Relaxed structures: P-3m1 Pr2O2S(0001) on P63/mmc WS2(0001)

4 cells of Pr2O2S(0001) on 7 of WS2(0001), with [1-210] along [5-4-10]; the film is strained by +4.8% and +4.8% in the plane and −4.3% along its normal. The learned potential PET-MAD placed the film on the substrate, for up to three pairs of terminations. DFT then relaxed up to 6 Å on each side of the interface, with the rest of the substrate held and the rest of the film rigid, and the same atoms of each slab alone.

The strained slab of P-3m1 Pr2O2S(0001) alone (24 O, 24 Pr and 12 S atoms), relaxed in r2SCAN+rVV10:
60
Lattice="-1.5837 8.2292 0 -6.3348 -5.4861 0 0 0 32" pbc="T T F"
O -5.476 -1.486 7.036
O -2.321 1.252 7.034
O -6.285 2.632 7.037
O -3.102 5.362 7.038
Pr -3.904 -3.319 7.559
Pr -0.733 -0.576 7.564
Pr -4.691 0.793 7.567
Pr -1.528 3.539 7.571
S -6.283 -3.768 9.424
S -3.105 -1.029 9.426
S -7.065 0.339 9.426
S -3.901 3.079 9.425
Pr -5.484 -1.488 11.266
Pr -2.318 1.255 11.267
Pr -6.277 2.626 11.266
Pr -3.109 5.37 11.266
O -3.901 -3.317 11.854
O -0.733 -0.574 11.854
O -4.693 0.798 11.854
O -1.525 3.541 11.854
O -5.484 -1.489 13.584
O -2.317 1.254 13.584
O -6.276 2.625 13.584
O -3.108 5.368 13.584
Pr -3.9 -3.316 14.164
Pr -0.732 -0.573 14.164
Pr -4.692 0.798 14.164
Pr -1.524 3.541 14.164
S -6.274 -3.773 16.003
S -3.107 -1.03 16.003
S -7.066 0.342 16.003
S -3.899 3.085 16.003
Pr -5.484 -1.487 17.84
Pr -2.317 1.256 17.84
Pr -6.276 2.627 17.84
Pr -3.108 5.37 17.84
O -3.901 -3.317 18.421
O -0.733 -0.574 18.421
O -4.693 0.798 18.421
O -1.525 3.541 18.421
O -5.484 -1.489 20.151
O -2.317 1.254 20.151
O -6.276 2.625 20.151
O -3.108 5.368 20.151
Pr -3.901 -3.326 20.76
Pr -0.733 -0.583 20.76
Pr -4.693 0.789 20.76
Pr -1.525 3.532 20.76
S -6.278 -3.779 22.668
S -3.11 -1.036 22.668
S -7.07 0.336 22.668
S -3.902 3.079 22.668
Pr -5.485 -1.498 24.577
Pr -2.318 1.245 24.577
Pr -6.277 2.617 24.577
Pr -3.11 5.36 24.577
O -3.901 -3.326 25.098
O -0.734 -0.583 25.098
O -4.693 0.789 25.098
O -1.526 3.532 25.098
